Relaxed surfaces of BN (R3m)

Miller indices refer to the conventional cell with roughly a = 2.6 Å, c = 31.4 Å. A slab's termination, or an adsorbate's site, needn't be the most stable one. Unless it was free, the lattice is the bulk crystal's, which may come from another functional.

A (11-20) slab (40 B and 40 N atoms), relaxed in r2SCAN:
80
Lattice="4.4148 0 0 1.4716 10.4594 0 0 0 22.1011" pbc="T T F"
N 4.402 1.515 6.576
N 4.458 5.715 6.585
N 1.487 7.779 6.582
N 3.039 3.598 6.657
N 2.861 9.861 6.653
B 0.135 0.105 6.793
B 3.149 2.187 6.822
B 4.297 4.302 6.8
B 1.315 6.367 6.801
B 2.742 8.451 6.821
N 2.213 1.551 7.828
B 0.766 2.09 7.796
N 0.774 3.651 7.828
B 2.22 4.177 7.821
N 2.223 5.731 7.827
B 3.666 6.276 7.803
N 3.675 7.826 7.833
B 5.127 8.361 7.796
N 5.124 9.923 7.825
B 3.68 10.45 7.814
N 4.428 1.561 9.137
N 4.413 5.75 9.137
B 1.466 6.272 9.149
N 1.463 7.833 9.138
N 2.945 9.936 9.15
B 0.006 0.002 9.151
B 2.957 2.087 9.152
N 2.952 3.662 9.152
B 4.419 4.189 9.153
B 2.934 8.361 9.153
N 2.214 1.559 10.412
B 0.744 2.084 10.407
N 0.746 3.661 10.408
B 2.216 4.184 10.412
N 2.21 5.747 10.41
B 3.68 6.269 10.409
N 3.677 7.831 10.411
B 5.149 8.356 10.407
N 5.15 9.933 10.407
B 3.679 10.456 10.412
N 4.422 1.559 11.689
B 2.951 2.084 11.694
N 2.953 3.661 11.693
B 4.424 4.184 11.689
N 4.418 5.747 11.691
B 1.473 6.269 11.692
N 1.47 7.831 11.69
B 2.941 8.356 11.695
N 2.942 9.933 11.694
B 1.472 10.456 11.689
B 0.75 2.087 12.949
N 0.744 3.662 12.949
B 2.212 4.189 12.948
B 5.142 8.361 12.948
B 2.213 0.002 12.95
N 2.221 1.561 12.965
N 2.206 5.75 12.964
B 3.673 6.272 12.952
N 3.67 7.833 12.963
N 5.152 9.936 12.952
N 4.421 1.551 14.273
B 2.973 2.09 14.305
N 2.982 3.651 14.273
B 4.428 4.177 14.28
N 4.43 5.731 14.274
B 1.458 6.276 14.298
N 1.467 7.826 14.269
B 2.919 8.361 14.305
N 2.917 9.923 14.276
B 1.473 10.45 14.287
B 2.343 0.105 15.308
B 0.942 2.187 15.279
B 2.089 4.302 15.301
B 3.523 6.367 15.3
B 4.949 8.451 15.28
N 0.832 3.598 15.444
N 5.068 9.861 15.448
N 2.194 1.515 15.526
N 2.25 5.715 15.516
N 3.694 7.779 15.519

A (10-11) slab (25 B and 25 N atoms), relaxed in r2SCAN with the first 18 atoms held:
50
Lattice="2.5489 0 0 -1.2744 10.4852 0 0 0 23.8603" pbc="T T F"
N 0 8.025 9.967
B 0 6.465 10.077
N 1.274 10.173 10.554
B 1.274 8.6 10.664
N 1.274 3.916 10.994
B 1.274 2.344 11.105
N 0 6.049 11.581
B 0 4.49 11.691
N 0 1.871 11.875
B 0 0.313 11.985
N 1.274 8.18 12.169
B 1.274 6.62 12.279
N 0 10.328 12.756
B 0 8.755 12.866
N 0 4.071 13.196
B 0 2.498 13.306
N 1.274 6.204 13.783
B 1.274 4.645 13.893
N 1.274 3.562 6.33
B 0 4.322 6.473
B 1.274 2.155 6.604
N 0 5.755 6.741
N 0 1.414 6.873
B 1.274 6.43 7.083
B 0 0.182 7.645
N 1.274 7.783 7.688
N 0 10.111 8.222
B 0 8.251 8.308
N 0 3.737 8.91
B 0 2.387 9.151
B 1.274 4.398 9.415
N 1.274 5.882 9.494
N 1.274 1.713 9.654
B 1.274 0.152 9.765
N 1.275 2.028 14.12
B 1.274 0.451 14.21
B 0 6.801 14.255
N 0 8.264 14.473
B 1.274 8.994 14.832
N 1.275 10.359 14.818
N 1.275 4.409 15.518
B 1.275 2.439 15.68
B 0.001 5.004 16.016
N 0 2.08 16.371
N 0.001 6.255 16.829
B 0 0.806 17.074
B 1.275 6.966 17.085
N 1.275 0.115 17.411
N 1.275 8.391 17.407
B 0 9.164 17.478
